Relaxed structures: In0.125Al0.8125Ga0.0625As0.6875P0.3125/Al0.5625Ga0.4375As on GaP0.875Sb0.125(110)

Each layer is strained to the substrate's lattice, and an alloy is one quasirandom cell.

Bulk In0.125Al0.8125Ga0.0625As0.6875P0.3125, strained in its (110) plane (13 Al, 11 As, 1 Ga, 2 In and 5 P atoms), relaxed in r2SCAN+rVV10:
32
Lattice="7.805 0 0 0 11.038 0 0 0 8.118" pbc="T T T"
Al 3.92 0.027 1.021
In 7.779 0.037 1.031
As 5.846 4.137 1.017
P 1.961 4.164 1.004
Al 0.034 5.521 0.986
Al 3.87 5.554 1.028
As 5.751 9.514 1.003
As 2.045 9.602 1.111
As 3.899 1.387 3.041
Al 1.974 2.865 3.009
As 0.013 6.87 3.046
Al 5.836 2.817 3.06
P 3.888 6.852 3.058
Al 5.801 8.222 3.057
Al 2.003 8.258 3.104
As 0.01 1.479 3.151
P 1.96 9.691 4.975
Al 3.874 0.002 5.059
As 1.971 4.181 5.079
As 5.83 4.156 5.071
Al 7.791 5.548 5.107
Al 3.913 5.591 5.07
As 5.849 9.606 5.084
Al 0.033 11.026 5.055
As 0.014 1.446 7
In 1.963 8.253 7.045
As 3.891 1.357 7.099
Ga 1.979 2.847 7.13
Al 5.829 2.803 7.086
P 3.979 6.776 7.103
P 7.728 6.797 7.108
Al 5.84 8.184 7.092

Bulk Al0.5625Ga0.4375As, strained in its (110) plane (9 Al, 16 As and 7 Ga atoms), relaxed in r2SCAN+rVV10:
32
Lattice="7.805 0 0 0 11.038 0 0 0 8.1308" pbc="T T T"
Al 3.904 0.016 1.016
Al 7.804 0.021 1.016
As 1.95 4.121 1.015
As 5.857 4.122 1.016
Al 0.001 5.541 1.014
Ga 3.905 5.531 1.014
As 1.951 9.641 1.017
As 5.854 9.64 1.015
As 0.001 1.362 3.049
As 3.899 1.359 3.049
As 3.903 6.88 3.049
Al 1.952 8.296 3.049
Al 5.853 8.294 3.048
Al 1.953 2.781 3.051
Ga 5.848 2.776 3.051
As 0.001 6.878 3.05
Al 0 0.025 5.083
Ga 3.906 0.017 5.084
As 1.949 4.123 5.084
As 5.858 4.124 5.082
Al 0 5.542 5.084
Ga 3.905 5.532 5.084
As 1.949 9.64 5.081
As 5.857 9.639 5.082
As 0 1.362 7.115
As 3.903 1.36 7.114
Ga 1.955 2.778 7.112
Ga 5.85 2.778 7.112
As 0.001 6.88 7.114
As 3.898 6.881 7.115
Al 1.95 8.303 7.115
Ga 5.849 8.292 7.113

A superlattice of the two layers (44 Al, 54 As, 16 Ga, 4 In and 10 P atoms), relaxed in r2SCAN:
128
Lattice="7.805 0 0 0 11.038 0 0 0 32.4975" pbc="T T T"
In 0.003 0.02 1.011
Al 3.901 0.014 1.015
P 1.963 4.146 1.044
As 5.847 4.153 1.032
Al 0.047 5.51 1.045
As 2.053 9.534 1.01
As 5.755 9.54 1.034
Al 3.859 5.544 1.089
As 3.894 1.364 3.042
Al 1.973 2.842 3.034
Al 5.836 2.791 3.05
As 0.014 1.452 3.145
As 0.016 6.873 3.08
P 3.887 6.854 3.093
Al 5.802 8.216 3.068
Al 2.005 8.264 3.074
P 1.96 9.684 4.958
As 5.83 4.134 5.066
As 1.971 4.167 5.093
Al 7.79 5.532 5.124
Al 3.914 5.576 5.09
As 5.849 9.595 5.095
Al 0.032 11.013 5.06
Al 3.875 11.026 5.062
As 0.014 1.424 7.015
In 1.962 8.246 7.035
As 3.893 1.339 7.102
Ga 1.979 2.825 7.137
Al 5.831 2.784 7.087
P 3.979 6.764 7.116
P 7.728 6.786 7.116
Al 5.84 8.169 7.098
Al 3.918 0.011 9.142
P 1.96 4.148 9.12
As 5.847 4.119 9.137
Al 0.033 5.504 9.105
As 5.749 9.498 9.128
In 7.775 0.026 9.178
Al 3.871 5.534 9.151
As 2.044 9.586 9.231
Al 1.973 2.857 11.125
As 3.898 1.38 11.155
Al 5.835 2.81 11.189
As 0.013 6.849 11.162
P 3.886 6.821 11.183
Al 2.004 8.234 11.222
Al 5.797 8.192 11.17
As 0.009 1.474 11.302
P 1.958 9.675 13.086
As 5.834 4.136 13.215
As 1.966 4.162 13.196
Al 7.79 5.536 13.226
Al 3.914 5.579 13.21
As 5.845 9.593 13.174
Al 0.028 11.002 13.196
Al 3.873 11.019 13.159
As 0.005 1.327 15.219
As 3.898 1.323 15.198
Al 5.849 2.746 15.208
Ga 1.957 2.761 15.197
P 3.986 6.831 15.207
P 7.72 6.82 15.203
Al 5.853 8.226 15.208
In 1.951 8.288 15.196
As 1.95 4.141 17.212
As 5.862 4.105 17.235
Ga 3.921 5.539 17.189
Al 7.793 5.552 17.189
As 5.857 9.614 17.224
Al 3.925 0.026 17.259
Al 7.784 0.034 17.272
As 1.95 9.708 17.358
As 3.906 6.879 19.247
As 3.907 1.384 19.281
As 7.799 1.391 19.288
Al 1.955 2.803 19.262
Ga 5.847 2.807 19.298
As 0 6.874 19.25
Al 1.953 8.288 19.313
Al 5.855 8.297 19.274
Al 0.001 0.038 21.31
Ga 3.907 0.031 21.313
As 1.949 4.135 21.305
As 5.859 4.15 21.323
Ga 3.903 5.548 21.298
Al 0.004 5.557 21.302
As 1.95 9.65 21.329
As 5.859 9.649 21.306
As 0 1.381 23.337
As 3.903 1.375 23.347
Ga 1.956 2.797 23.343
Ga 5.849 2.797 23.346
As 0.004 6.891 23.34
As 3.895 6.894 23.336
Ga 5.849 8.303 23.342
Al 1.949 8.315 23.358
Al 3.905 0.028 25.38
Al 7.803 0.034 25.36
As 1.95 4.136 25.386
As 5.857 4.14 25.381
Al 0.002 5.558 25.38
Ga 3.905 5.552 25.376
As 1.95 9.658 25.384
As 5.855 9.653 25.376
As 3.899 1.366 27.418
As 7.804 1.369 27.388
Al 1.951 2.786 27.423
Ga 5.847 2.784 27.41
As -0.001 6.899 27.419
As 3.902 6.915 27.405
Al 1.948 8.32 27.416
Al 5.856 8.322 27.421
Al 0.001 0.048 29.428
As 5.851 4.147 29.426
Ga 3.902 5.546 29.423
Ga 3.902 0.037 29.465
As 1.954 4.141 29.451
Al 0.002 5.554 29.451
As 1.946 9.656 29.455
As 5.858 9.653 29.475
As 0.011 1.479 31.385
As 3.896 1.389 31.5
Ga 5.829 2.83 31.473
Ga 1.978 2.864 31.532
As 3.888 6.828 31.49
As 0.007 6.862 31.502
Al 1.964 8.271 31.455
Ga 5.832 8.251 31.48
